Relaxed structures from a DFT study of the etch step (*O)2SiF2 + HF(g) → (*O)SiF3 + *OH (HF breaking the Si-O back bond, with a neighbouring group of the surface as the proton's relay; once the site has reacted with 1 HF) on amorphous SiO2 with 4.1 OH per nm²

They can include metastable forms and reference structures, such as a clean host or a free molecule. Learned potentials proposed many of the starting structures, and made any amorphous part.

A slab (F3H13O59Si29), relaxed in r2SCAN+rVV10 with the first 34 atoms held:
104
Lattice="12.0481 0 0 -0.1842 12.0409 0 0 0 27.5" pbc="T T F"
H 6.495 8.504 6
H 1.397 2.37 6.221
H 5.891 4.253 6.189
H 11.44 11.547 6.235
O 0.269 11.591 6.618
O 0.771 2.226 6.933
O 8.161 3.645 7.092
H 10.633 4.226 7.212
Si 6.606 3.958 7.436
Si 6.571 8.685 7.449
Si 0.771 0.764 7.654
O 7.192 10.182 7.743
H 2.94 4.14 7.884
Si 9.444 3.98 8.027
O 5.941 2.668 8.148
O 7.549 7.546 8.092
O 5.076 8.57 8.086
O 2.237 0.405 8.21
O 6.488 5.182 8.481
O 9.145 0.083 8.704
O 11.695 0.874 8.784
O 9.067 5.368 8.81
O 3.884 10.753 8.875
O 9.703 2.679 8.951
Si 7.654 6.183 8.968
Si 7.948 10.878 9
Si 3.326 0.06 9.347
Si 10.2 1.178 9.301
Si 4.285 9.267 9.312
O 8.806 9.659 9.647
O 2.968 8.441 9.835
O 6.863 11.426 10.101
O 5.329 9.28 10.562
O 2.308 11.819 10.685
Si 2.991 4.288 9.336
O 2.926 5.878 9.504
O 4.46 1.171 9.655
Si 5.349 2.522 9.659
O 4.378 3.762 9.975
O 1.805 3.553 10.162
O 7.371 6.446 10.539
Si 2.904 7.031 10.602
O 6.508 2.616 10.792
O 10.288 1.04 10.902
Si 9.185 9.507 11.213
O 1.527 6.946 11.42
O 11.693 3.171 11.46
O 4.246 6.989 11.519
O 10.641 10.106 11.471
O 9.006 3.164 11.727
Si 1.245 3.274 11.659
O 9.093 7.974 11.714
Si 7.07 11.483 11.716
Si 10.399 2.325 11.888
Si 5.036 8.366 11.904
Si 7.573 2.437 11.997
Si 7.747 7.078 11.975
Si 1.99 0.265 12.142
O 7.908 0.859 12.077
O 8.12 10.329 12.103
O 1.936 1.903 12.236
H 10.786 6.711 12.227
O 11.32 5.933 12.435
O 0.308 11.796 12.4
O 6.481 7.958 12.506
O 1.491 4.578 12.629
Si 0.876 6.097 12.632
O 5.817 11.315 12.732
Si 11.323 10.652 12.829
O 4.012 9.159 12.863
O 8.155 6.01 13.094
O 2.726 11.529 13.228
O 10.653 1.871 13.404
O -0.034 9.322 13.431
O 7.077 2.829 13.484
H 10.453 4.505 13.91
Si 3.313 10.174 13.916
O 10.26 11.32 13.863
O 1.193 6.977 13.962
Si 5.835 11.351 14.386
Si 10.209 0.77 14.501
Si 0.848 8.477 14.492
O 9.776 4.509 14.595
Si 8.846 5.831 14.558
O 2.193 9.341 14.741
O 8.655 1.032 14.847
O 6.125 0.82 14.907
Si 7.294 1.95 14.859
O 9.721 7.185 14.865
H 7.947 10.633 14.908
O 4.475 10.675 14.916
O 7.02 10.378 14.969
H 6.773 8.918 15.462
O 7.738 5.571 15.709
F 6.577 8.02 15.746
O 11.146 0.833 15.81
O -0.072 8.308 15.815
H 7.165 6.33 15.901
Si 10.403 8.039 16.046
O 7.211 2.887 16.143
H 7.341 3.849 16.061
F 9.647 9.421 16.128
H 11.011 1.543 16.44
F 10.224 7.323 17.428

A slab (F3H13O59Si29), relaxed in r2SCAN+rVV10 with the first 34 atoms held:
104
Lattice="12.0481 0 0 -0.1842 12.0409 0 0 0 27.5" pbc="T T F"
H 6.495 8.504 6
H 1.397 2.37 6.221
H 5.891 4.253 6.189
H 11.44 11.547 6.235
O 0.269 11.591 6.618
O 0.771 2.226 6.933
O 8.161 3.645 7.092
H 10.633 4.226 7.212
Si 6.606 3.958 7.436
Si 6.571 8.685 7.449
Si 0.771 0.764 7.654
O 7.192 10.182 7.743
H 2.94 4.14 7.884
Si 9.444 3.98 8.027
O 5.941 2.668 8.148
O 7.549 7.546 8.092
O 5.076 8.57 8.086
O 2.237 0.405 8.21
O 6.488 5.182 8.481
O 9.145 0.083 8.704
O 11.695 0.874 8.784
O 9.067 5.368 8.81
O 3.884 10.753 8.875
O 9.703 2.679 8.951
Si 7.654 6.183 8.968
Si 7.948 10.878 9
Si 3.326 0.06 9.347
Si 10.2 1.178 9.301
Si 4.285 9.267 9.312
O 8.806 9.659 9.647
O 2.968 8.441 9.835
O 6.863 11.426 10.101
O 5.329 9.28 10.562
O 2.308 11.819 10.685
Si 2.989 4.289 9.336
O 2.935 5.88 9.499
O 4.463 1.17 9.656
Si 5.348 2.523 9.659
O 4.373 3.759 9.976
O 1.799 3.561 10.161
O 7.367 6.446 10.539
Si 2.899 7.031 10.6
O 6.509 2.633 10.79
O 10.286 1.038 10.901
Si 9.188 9.511 11.213
O 1.513 6.934 11.403
O 11.692 3.168 11.469
O 4.235 6.995 11.528
O 10.651 10.093 11.465
O 9.013 3.16 11.746
Si 1.244 3.273 11.659
O 9.087 7.976 11.715
Si 7.063 11.478 11.72
Si 10.404 2.311 11.901
Si 5.026 8.374 11.907
Si 7.574 2.438 11.992
Si 7.739 7.088 11.97
Si 1.993 0.267 12.141
O 7.896 0.862 12.07
O 8.129 10.336 12.101
O 1.939 1.905 12.232
H 10.799 6.716 12.223
O 0.313 11.791 12.383
O 11.323 5.944 12.478
O 6.468 7.953 12.511
O 1.496 4.575 12.631
Si 0.886 6.095 12.635
O 5.818 11.308 12.742
Si 11.343 10.638 12.819
O 4.004 9.167 12.866
O 8.141 6.02 13.098
O 2.723 11.536 13.232
O 10.667 1.847 13.411
O -0.005 9.304 13.406
O 7.074 2.825 13.487
Si 3.316 10.187 13.925
O 10.298 11.298 13.868
H 10.457 4.487 13.985
O 1.241 6.975 13.955
Si 5.862 11.315 14.408
Si 10.235 0.742 14.517
Si 0.869 8.47 14.482
O 9.741 4.514 14.628
Si 8.833 5.842 14.555
O 8.658 0.979 14.802
Si 7.317 1.894 14.817
O 2.2 9.347 14.752
O 6.122 0.812 14.909
O 9.671 7.199 14.905
H 7.948 10.581 14.912
O 4.471 10.683 14.926
O 7.018 10.35 14.978
O 7.687 5.545 15.683
O -0.065 8.278 15.792
O 11.098 0.861 15.857
H 7.029 6.217 15.873
H 7.359 3.825 15.989
O 7.37 2.855 16.125
Si 10.414 8.042 16.064
F 9.688 9.434 16.164
H 10.702 1.4 16.563
H 8.682 2.561 17.051
F 10.249 7.316 17.441
F 9.495 2.361 17.512

A slab (F3H13O59Si29), relaxed in r2SCAN+rVV10 with the first 34 atoms held:
104
Lattice="12.0481 0 0 -0.1842 12.0409 0 0 0 27.5" pbc="T T F"
H 6.495 8.504 6
H 1.397 2.37 6.221
H 5.891 4.253 6.189
H 11.44 11.547 6.235
O 0.269 11.591 6.618
O 0.771 2.226 6.933
O 8.161 3.645 7.092
H 10.633 4.226 7.212
Si 6.606 3.958 7.436
Si 6.571 8.685 7.449
Si 0.771 0.764 7.654
O 7.192 10.182 7.743
H 2.94 4.14 7.884
Si 9.444 3.98 8.027
O 5.941 2.668 8.148
O 7.549 7.546 8.092
O 5.076 8.57 8.086
O 2.237 0.405 8.21
O 6.488 5.182 8.481
O 9.145 0.083 8.704
O 11.695 0.874 8.784
O 9.067 5.368 8.81
O 3.884 10.753 8.875
O 9.703 2.679 8.951
Si 7.654 6.183 8.968
Si 7.948 10.878 9
Si 3.326 0.06 9.347
Si 10.2 1.178 9.301
Si 4.285 9.267 9.312
O 8.806 9.659 9.647
O 2.968 8.441 9.835
O 6.863 11.426 10.101
O 5.329 9.28 10.562
O 2.308 11.819 10.685
Si 2.986 4.283 9.337
O 2.916 5.873 9.505
O 4.459 1.17 9.652
Si 5.346 2.52 9.657
O 4.374 3.76 9.976
O 1.8 3.545 10.16
O 7.375 6.437 10.544
Si 2.916 7.031 10.599
O 6.505 2.606 10.791
O 10.281 1.036 10.901
Si 9.185 9.501 11.213
O 1.55 6.965 11.43
O 11.68 3.173 11.462
O 4.265 6.981 11.504
O 10.641 10.094 11.483
O 8.995 3.151 11.732
Si 1.233 3.269 11.656
O 9.092 7.966 11.713
Si 7.057 11.468 11.718
Si 10.392 2.317 11.893
Si 5.036 8.367 11.903
Si 7.564 2.423 11.997
Si 7.741 7.078 11.981
Si 1.983 0.255 12.144
O 7.892 0.844 12.104
H 10.808 6.749 12.145
O 8.121 10.323 12.1
O 1.918 1.896 12.235
O 11.329 5.962 12.358
O 0.303 11.78 12.412
O 6.478 7.959 12.506
O 1.479 4.58 12.619
Si 0.88 6.105 12.618
O 5.8 11.278 12.715
Si 11.31 10.646 12.847
O 3.993 9.144 12.854
O 8.134 6.023 13.125
O 2.721 11.521 13.227
O 10.655 1.852 13.401
O 7.062 2.825 13.483
O -0.061 9.317 13.467
H 10.557 4.691 13.672
Si 3.313 10.167 13.915
O 10.236 11.317 13.874
O 1.166 6.966 13.964
O 9.957 4.592 14.425
Si 5.862 11.286 14.379
Si 10.222 0.77 14.516
Si 8.936 5.842 14.529
Si 0.844 8.469 14.506
O 2.192 9.329 14.735
H 7.963 10.489 14.732
Si 7.277 1.912 14.831
O 6.125 0.784 14.862
O 8.686 1.101 14.909
O 9.725 7.227 14.883
O 7.038 10.346 14.944
O 4.475 10.658 14.913
H 7.364 4.755 15.693
O 11.186 0.822 15.804
O 7.936 5.544 15.777
O -0.044 8.287 15.849
O 7.11 2.955 16.054
Si 10.431 8.029 16.09
F 9.704 9.414 16.241
H 11.14 1.579 16.392
H 7.743 2.962 16.79
H 8.733 4.771 17.094
F 10.256 7.233 17.43
F 8.986 4.042 17.648

A slab (F3H13O59Si29), relaxed in r2SCAN+rVV10 with the first 34 atoms held:
104
Lattice="12.0481 0 0 -0.1842 12.0409 0 0 0 27.5" pbc="T T F"
H 6.495 8.504 6
H 1.397 2.37 6.221
H 5.891 4.253 6.189
H 11.44 11.547 6.235
O 0.269 11.591 6.618
O 0.771 2.226 6.933
O 8.161 3.645 7.092
H 10.633 4.226 7.212
Si 6.606 3.958 7.436
Si 6.571 8.685 7.449
Si 0.771 0.764 7.654
O 7.192 10.182 7.743
H 2.94 4.14 7.884
Si 9.444 3.98 8.027
O 5.941 2.668 8.148
O 7.549 7.546 8.092
O 5.076 8.57 8.086
O 2.237 0.405 8.21
O 6.488 5.182 8.481
O 9.145 0.083 8.704
O 11.695 0.874 8.784
O 9.067 5.368 8.81
O 3.884 10.753 8.875
O 9.703 2.679 8.951
Si 7.654 6.183 8.968
Si 7.948 10.878 9
Si 3.326 0.06 9.347
Si 10.2 1.178 9.301
Si 4.285 9.267 9.312
O 8.806 9.659 9.647
O 2.968 8.441 9.835
O 6.863 11.426 10.101
O 5.329 9.28 10.562
O 2.308 11.819 10.685
Si 2.987 4.284 9.338
O 2.919 5.875 9.505
O 4.461 1.171 9.654
Si 5.351 2.521 9.662
O 4.375 3.761 9.975
O 1.799 3.552 10.164
O 7.372 6.44 10.544
Si 2.907 7.031 10.599
O 6.506 2.621 10.802
O 10.291 1.04 10.902
Si 9.196 9.51 11.208
O 1.531 6.95 11.422
O 11.687 3.176 11.477
O 4.25 6.987 11.514
O 10.661 10.088 11.457
O 9.005 3.159 11.74
Si 1.241 3.269 11.662
O 9.096 7.972 11.705
Si 7.066 11.47 11.72
Si 10.397 2.315 11.902
Si 5.027 8.373 11.903
Si 7.571 2.427 12.008
Si 7.739 7.099 11.968
Si 1.994 0.26 12.145
O 7.902 0.85 12.075
O 8.134 10.328 12.096
O 1.931 1.9 12.236
H 10.815 6.721 12.168
O 11.33 5.949 12.444
O 0.315 11.781 12.403
O 6.471 7.964 12.507
O 1.495 4.576 12.631
Si 0.897 6.098 12.637
O 5.818 11.28 12.731
Si 11.331 10.635 12.823
O 3.987 9.151 12.853
O 8.14 6.056 13.126
O 2.734 11.533 13.23
O 10.651 1.856 13.414
O -0.03 9.299 13.422
O 7.093 2.812 13.503
H 10.497 4.779 13.747
O 10.256 11.287 13.847
Si 3.32 10.179 13.918
O 1.208 6.969 13.972
Si 5.875 11.288 14.399
Si 10.232 0.733 14.51
O 9.909 4.696 14.519
Si 0.861 8.475 14.491
Si 8.863 5.949 14.567
O 2.197 9.344 14.742
O 8.674 1.007 14.843
O 6.132 0.777 14.895
Si 7.302 1.895 14.863
O 9.641 7.338 14.906
O 4.486 10.647 14.917
H 7.963 10.585 14.897
O 7.041 10.324 14.955
H 10.549 3.904 15.749
O 7.829 5.541 15.747
O 11.187 0.789 15.794
O -0.055 8.304 15.818
H 7.396 3.776 16.078
Si 10.42 8.123 16.091
O 7.208 2.83 16.154
H 7.279 6.208 16.163
F 9.737 9.53 16.241
H 11.212 1.642 16.255
F 10.94 3.431 16.48
F 10.224 7.345 17.436

A slab (F3H13O59Si29), relaxed in r2SCAN+rVV10 with the first 34 atoms held:
104
Lattice="12.0481 0 0 -0.1842 12.0409 0 0 0 27.5" pbc="T T F"
H 6.495 8.504 6
H 1.397 2.37 6.221
H 5.891 4.253 6.189
H 11.44 11.547 6.235
O 0.269 11.591 6.618
O 0.771 2.226 6.933
O 8.161 3.645 7.092
H 10.633 4.226 7.212
Si 6.606 3.958 7.436
Si 6.571 8.685 7.449
Si 0.771 0.764 7.654
O 7.192 10.182 7.743
H 2.94 4.14 7.884
Si 9.444 3.98 8.027
O 5.941 2.668 8.148
O 7.549 7.546 8.092
O 5.076 8.57 8.086
O 2.237 0.405 8.21
O 6.488 5.182 8.481
O 9.145 0.083 8.704
O 11.695 0.874 8.784
O 9.067 5.368 8.81
O 3.884 10.753 8.875
O 9.703 2.679 8.951
Si 7.654 6.183 8.968
Si 7.948 10.878 9
Si 3.326 0.06 9.347
Si 10.2 1.178 9.301
Si 4.285 9.267 9.312
O 8.806 9.659 9.647
O 2.968 8.441 9.835
O 6.863 11.426 10.101
O 5.329 9.28 10.562
O 2.308 11.819 10.685
Si 2.974 4.278 9.342
O 2.863 5.864 9.535
O 4.457 1.175 9.654
Si 5.347 2.525 9.659
O 4.369 3.765 9.974
O 1.792 3.513 10.158
O 7.327 6.392 10.54
Si 2.895 7.036 10.616
O 6.514 2.618 10.785
O 10.335 1.076 10.905
Si 9.184 9.465 11.215
O 11.669 3.275 11.51
O 1.551 6.975 11.492
O 4.253 6.981 11.505
O 10.659 10.001 11.526
Si 1.246 3.276 11.669
O 9.021 7.935 11.669
Si 7.091 11.478 11.712
O 9.008 3.175 11.761
Si 10.408 2.344 11.913
Si 5.022 8.369 11.892
O 7.944 0.857 12.05
Si 7.572 2.428 11.996
H 10.973 5.326 11.998
Si 7.69 7.054 11.964
Si 1.98 0.235 12.15
O 8.146 10.332 12.096
O 1.863 1.875 12.241
O 0.326 11.7 12.429
O 6.458 7.98 12.497
O 1.569 4.581 12.616
O 11.357 6.006 12.561
Si 0.928 6.095 12.696
O 5.845 11.321 12.732
O 3.988 9.176 12.817
Si 11.313 10.585 12.883
O 8.017 6.025 13.161
O 2.765 11.562 13.236
O 10.686 1.871 13.418
O 7.045 2.784 13.477
O -0.077 9.308 13.61
H 10.428 6.929 13.764
O 10.224 11.317 13.848
Si 3.35 10.191 13.9
O 1.175 6.967 14.042
Si 5.904 11.291 14.39
Si 10.218 0.759 14.501
O 9.904 7.285 14.506
Si 0.898 8.48 14.59
Si 8.478 6.516 14.665
O 2.249 9.349 14.722
H 8.02 10.579 14.745
O 6.156 0.759 14.942
O 8.682 1.078 14.858
Si 7.276 1.922 14.86
O 7.105 10.324 14.912
O 4.53 10.629 14.903
H 7.295 8.395 15.191
O 7.416 7.459 15.413
O 8.627 5.142 15.552
O 11.168 0.785 15.805
H 7.536 3.79 15.973
O 7.158 2.902 16.116
O 0.235 8.349 16.054
F 9.899 9.459 16.329
H 9.106 5.301 16.373
H 10.973 1.392 16.52
Si 10.973 8.499 16.948
F 10.315 7.105 17.275
F 11.384 9.109 18.33

A slab (F3H13O59Si29), relaxed in r2SCAN+rVV10 with the first 34 atoms held:
104
Lattice="12.0481 0 0 -0.1842 12.0409 0 0 0 27.5" pbc="T T F"
H 6.495 8.504 6
H 1.397 2.37 6.221
H 5.891 4.253 6.189
H 11.44 11.547 6.235
O 0.269 11.591 6.618
O 0.771 2.226 6.933
O 8.161 3.645 7.092
H 10.633 4.226 7.212
Si 6.606 3.958 7.436
Si 6.571 8.685 7.449
Si 0.771 0.764 7.654
O 7.192 10.182 7.743
H 2.94 4.14 7.884
Si 9.444 3.98 8.027
O 5.941 2.668 8.148
O 7.549 7.546 8.092
O 5.076 8.57 8.086
O 2.237 0.405 8.21
O 6.488 5.182 8.481
O 9.145 0.083 8.704
O 11.695 0.874 8.784
O 9.067 5.368 8.81
O 3.884 10.753 8.875
O 9.703 2.679 8.951
Si 7.654 6.183 8.968
Si 7.948 10.878 9
Si 3.326 0.06 9.347
Si 10.2 1.178 9.301
Si 4.285 9.267 9.312
O 8.806 9.659 9.647
O 2.968 8.441 9.835
O 6.863 11.426 10.101
O 5.329 9.28 10.562
O 2.308 11.819 10.685
Si 2.981 4.285 9.342
O 2.88 5.872 9.53
O 4.454 1.177 9.652
Si 5.345 2.525 9.659
O 4.378 3.772 9.97
O 1.809 3.533 10.172
O 7.316 6.447 10.523
Si 2.897 7.037 10.615
O 6.495 2.606 10.802
O 10.3 1.057 10.905
Si 9.19 9.471 11.213
O 11.672 3.213 11.45
O 1.538 6.982 11.471
O 4.251 6.986 11.514
O 10.664 10.011 11.519
O 8.986 3.169 11.73
Si 1.222 3.28 11.664
O 9.059 7.929 11.695
Si 7.085 11.467 11.717
Si 10.39 2.352 11.888
Si 5.024 8.374 11.896
Si 7.564 2.423 12.003
Si 7.692 7.063 11.959
O 7.915 0.848 12.079
O 8.144 10.319 12.092
Si 1.992 0.25 12.151
O 1.868 1.886 12.244
H 10.816 6.755 12.196
O 0.354 11.68 12.447
O 11.328 5.989 12.489
O 6.465 7.987 12.514
O 1.487 4.588 12.632
Si 0.893 6.116 12.675
O 5.843 11.278 12.739
O 3.984 9.171 12.823
Si 11.316 10.587 12.884
O 7.992 5.954 13.076
O 2.797 11.587 13.23
O 10.65 1.898 13.405
O 7.074 2.795 13.497
O -0.126 9.269 13.597
Si 3.349 10.205 13.893
O 10.243 11.331 13.851
O 1.207 6.972 14.026
H 10.462 5.399 14.062
Si 5.909 11.282 14.398
Si 10.235 0.777 14.493
Si 8.502 6.188 14.617
Si 0.889 8.475 14.571
O 2.215 9.386 14.699
O 9.867 5.359 14.829
H 8.042 8.431 14.848
O 6.165 0.759 14.926
O 8.691 1.042 14.883
Si 7.301 1.914 14.868
O 8.75 7.771 14.89
O 7.126 10.345 14.939
O 4.532 10.616 14.908
H 7.992 10.763 15.009
O 7.36 5.584 15.627
O 11.211 0.827 15.776
H 7.235 3.842 15.972
O 0.209 8.318 16.025
O 7.216 2.881 16.134
H 11.153 1.575 16.374
H 7.222 6.074 16.441
F 10.154 9.822 16.48
Si 11.123 8.735 17.063
F 10.285 7.49 17.508
F 11.786 9.336 18.347

A slab (F3H13O59Si29), relaxed in r2SCAN+rVV10 with the first 34 atoms held:
104
Lattice="12.0481 0 0 -0.1842 12.0409 0 0 0 27.5" pbc="T T F"
H 6.495 8.504 6
H 1.397 2.37 6.221
H 5.891 4.253 6.189
H 11.44 11.547 6.235
O 0.269 11.591 6.618
O 0.771 2.226 6.933
O 8.161 3.645 7.092
H 10.633 4.226 7.212
Si 6.606 3.958 7.436
Si 6.571 8.685 7.449
Si 0.771 0.764 7.654
O 7.192 10.182 7.743
H 2.94 4.14 7.884
Si 9.444 3.98 8.027
O 5.941 2.668 8.148
O 7.549 7.546 8.092
O 5.076 8.57 8.086
O 2.237 0.405 8.21
O 6.488 5.182 8.481
O 9.145 0.083 8.704
O 11.695 0.874 8.784
O 9.067 5.368 8.81
O 3.884 10.753 8.875
O 9.703 2.679 8.951
Si 7.654 6.183 8.968
Si 7.948 10.878 9
Si 3.326 0.06 9.347
Si 10.2 1.178 9.301
Si 4.285 9.267 9.312
O 8.806 9.659 9.647
O 2.968 8.441 9.835
O 6.863 11.426 10.101
O 5.329 9.28 10.562
O 2.308 11.819 10.685
Si 2.985 4.282 9.341
O 2.883 5.87 9.527
O 4.454 1.176 9.653
Si 5.347 2.523 9.659
O 4.381 3.771 9.971
O 1.814 3.527 10.169
O 7.323 6.437 10.529
Si 2.899 7.036 10.611
O 6.503 2.605 10.796
O 10.305 1.057 10.905
Si 9.187 9.47 11.214
O 11.674 3.213 11.443
O 1.539 6.984 11.463
O 4.252 6.984 11.511
O 10.663 10.004 11.527
O 8.993 3.167 11.74
Si 1.224 3.277 11.661
O 9.06 7.928 11.69
Si 7.082 11.471 11.714
Si 10.397 2.35 11.892
Si 5.026 8.371 11.894
Si 7.568 2.422 12
Si 7.697 7.059 11.964
O 7.924 0.847 12.073
O 8.136 10.316 12.091
Si 1.988 0.245 12.152
O 1.862 1.881 12.241
H 10.82 6.75 12.161
O 11.33 5.987 12.469
O 6.466 7.984 12.51
O 0.353 11.668 12.463
O 1.492 4.588 12.623
Si 0.894 6.113 12.663
O 5.834 11.298 12.73
O 3.989 9.17 12.823
Si 11.301 10.586 12.897
O 8.007 5.975 13.102
O 2.8 11.586 13.227
O 10.674 1.895 13.406
O 7.065 2.794 13.489
O 11.899 9.274 13.635
O 10.206 11.328 13.842
Si 3.353 10.206 13.889
O 1.203 6.972 14.013
H 10.496 5.522 14.072
Si 5.902 11.295 14.388
Si 10.229 0.789 14.49
Si 8.514 6.265 14.637
Si 0.894 8.468 14.57
O 2.215 9.387 14.689
H 8.017 10.702 14.771
O 6.154 0.767 14.927
O 8.68 1.045 14.86
Si 7.294 1.92 14.864
O 9.927 5.529 14.859
O 8.677 7.865 14.887
H 7.924 8.474 14.86
O 7.127 10.355 14.908
O 4.534 10.618 14.907
O 7.401 5.615 15.652
O 11.214 0.951 15.756
H 7.255 3.853 15.961
O 0.252 8.291 16.043
O 7.203 2.894 16.125
H 11.127 0.321 16.475
H 7.315 6.049 16.504
F 10.48 10.06 16.658
Si 11.26 8.776 17.14
F 10.224 7.665 17.505
F -0.033 9.177 18.452

A slab (F3H13O59Si29), relaxed in r2SCAN+rVV10 with the first 34 atoms held:
104
Lattice="12.0481 0 0 -0.1842 12.0409 0 0 0 27.5" pbc="T T F"
H 6.495 8.504 6
H 1.397 2.37 6.221
H 5.891 4.253 6.189
H 11.44 11.547 6.235
O 0.269 11.591 6.618
O 0.771 2.226 6.933
O 8.161 3.645 7.092
H 10.633 4.226 7.212
Si 6.606 3.958 7.436
Si 6.571 8.685 7.449
Si 0.771 0.764 7.654
O 7.192 10.182 7.743
H 2.94 4.14 7.884
Si 9.444 3.98 8.027
O 5.941 2.668 8.148
O 7.549 7.546 8.092
O 5.076 8.57 8.086
O 2.237 0.405 8.21
O 6.488 5.182 8.481
O 9.145 0.083 8.704
O 11.695 0.874 8.784
O 9.067 5.368 8.81
O 3.884 10.753 8.875
O 9.703 2.679 8.951
Si 7.654 6.183 8.968
Si 7.948 10.878 9
Si 3.326 0.06 9.347
Si 10.2 1.178 9.301
Si 4.285 9.267 9.312
O 8.806 9.659 9.647
O 2.968 8.441 9.835
O 6.863 11.426 10.101
O 5.329 9.28 10.562
O 2.308 11.819 10.685
Si 2.973 4.278 9.342
O 2.861 5.863 9.536
O 4.457 1.175 9.654
Si 5.347 2.525 9.659
O 4.369 3.765 9.974
O 1.792 3.513 10.158
O 7.327 6.391 10.54
Si 2.895 7.036 10.616
O 6.514 2.618 10.785
O 10.335 1.076 10.905
Si 9.184 9.465 11.215
O 11.669 3.275 11.511
O 1.552 6.976 11.493
O 4.253 6.98 11.505
O 10.658 10.001 11.526
Si 1.246 3.275 11.669
O 9.021 7.935 11.669
Si 7.091 11.478 11.713
O 9.008 3.176 11.76
Si 10.407 2.344 11.913
Si 5.022 8.369 11.892
O 7.944 0.857 12.049
Si 7.572 2.428 11.996
H 10.974 5.324 11.998
Si 7.69 7.054 11.964
Si 1.98 0.235 12.15
O 8.146 10.332 12.096
O 1.863 1.875 12.241
O 0.326 11.7 12.429
O 6.458 7.98 12.497
O 1.569 4.581 12.615
O 11.357 6.006 12.56
Si 0.928 6.095 12.696
O 5.845 11.32 12.732
O 3.988 9.175 12.817
Si 11.313 10.585 12.883
O 8.016 6.025 13.161
O 2.764 11.561 13.236
O 10.686 1.871 13.418
O 7.045 2.783 13.477
O -0.077 9.308 13.609
H 10.429 6.926 13.763
O 10.225 11.317 13.848
Si 3.349 10.191 13.9
O 1.174 6.966 14.043
Si 5.904 11.291 14.39
Si 10.218 0.759 14.5
O 9.906 7.283 14.506
Si 0.898 8.479 14.59
Si 8.478 6.516 14.665
O 2.249 9.348 14.722
H 8.019 10.582 14.754
O 6.156 0.759 14.942
O 8.682 1.077 14.858
Si 7.276 1.922 14.86
O 7.104 10.324 14.913
O 4.53 10.628 14.903
H 7.296 8.396 15.19
O 7.418 7.461 15.413
O 8.625 5.143 15.553
O 11.168 0.784 15.805
H 7.536 3.79 15.972
O 7.159 2.901 16.115
O 0.234 8.35 16.054
F 9.898 9.46 16.324
H 9.101 5.303 16.376
H 10.977 1.396 16.516
Si 10.971 8.501 16.946
F 10.313 7.108 17.275
F 11.38 9.113 18.328

A slab (F3H13O59Si29), relaxed in r2SCAN+rVV10 with the first 34 atoms held:
104
Lattice="12.0481 0 0 -0.1842 12.0409 0 0 0 27.5" pbc="T T F"
H 6.495 8.504 6
H 1.397 2.37 6.221
H 5.891 4.253 6.189
H 11.44 11.547 6.235
O 0.269 11.591 6.618
O 0.771 2.226 6.933
O 8.161 3.645 7.092
H 10.633 4.226 7.212
Si 6.606 3.958 7.436
Si 6.571 8.685 7.449
Si 0.771 0.764 7.654
O 7.192 10.182 7.743
H 2.94 4.14 7.884
Si 9.444 3.98 8.027
O 5.941 2.668 8.148
O 7.549 7.546 8.092
O 5.076 8.57 8.086
O 2.237 0.405 8.21
O 6.488 5.182 8.481
O 9.145 0.083 8.704
O 11.695 0.874 8.784
O 9.067 5.368 8.81
O 3.884 10.753 8.875
O 9.703 2.679 8.951
Si 7.654 6.183 8.968
Si 7.948 10.878 9
Si 3.326 0.06 9.347
Si 10.2 1.178 9.301
Si 4.285 9.267 9.312
O 8.806 9.659 9.647
O 2.968 8.441 9.835
O 6.863 11.426 10.101
O 5.329 9.28 10.562
O 2.308 11.819 10.685
Si 2.981 4.285 9.342
O 2.882 5.872 9.529
O 4.454 1.176 9.652
Si 5.345 2.525 9.659
O 4.378 3.772 9.97
O 1.809 3.534 10.172
O 7.317 6.446 10.524
Si 2.897 7.037 10.615
O 6.494 2.607 10.802
O 10.3 1.057 10.905
Si 9.19 9.471 11.213
O 11.671 3.213 11.45
O 1.538 6.981 11.47
O 4.251 6.986 11.514
O 10.664 10.012 11.518
O 8.986 3.17 11.73
Si 1.222 3.28 11.664
O 9.059 7.93 11.695
Si 7.085 11.467 11.717
Si 10.389 2.352 11.888
Si 5.024 8.374 11.896
Si 7.564 2.424 12.002
Si 7.693 7.063 11.959
O 7.915 0.848 12.078
O 8.144 10.32 12.092
Si 1.993 0.25 12.151
O 1.868 1.887 12.243
H 10.817 6.756 12.195
O 0.355 11.68 12.448
O 11.328 5.99 12.49
O 6.465 7.987 12.513
O 1.487 4.588 12.632
Si 0.894 6.117 12.675
O 5.843 11.278 12.739
O 3.984 9.171 12.823
Si 11.316 10.587 12.885
O 7.993 5.957 13.079
O 2.797 11.588 13.229
O 10.649 1.898 13.405
O 7.075 2.796 13.497
O -0.126 9.268 13.596
Si 3.349 10.206 13.893
O 10.244 11.331 13.852
O 1.209 6.973 14.025
H 10.464 5.415 14.065
Si 5.908 11.283 14.397
Si 10.235 0.777 14.493
Si 8.501 6.195 14.619
Si 0.89 8.475 14.57
O 2.215 9.388 14.698
O 9.872 5.377 14.834
O 6.165 0.759 14.926
O 8.69 1.041 14.882
Si 7.302 1.914 14.868
O 8.738 7.78 14.894
H 8.027 8.436 14.85
O 7.125 10.344 14.939
O 4.532 10.616 14.907
H 7.993 10.76 15.005
O 7.361 5.584 15.628
O 11.21 0.829 15.777
H 7.237 3.843 15.97
O 0.209 8.317 16.024
O 7.219 2.882 16.133
H 11.152 1.579 16.372
H 7.225 6.069 16.446
F 10.161 9.829 16.481
Si 11.128 8.741 17.065
F 10.287 7.501 17.515
F 11.798 9.344 18.344
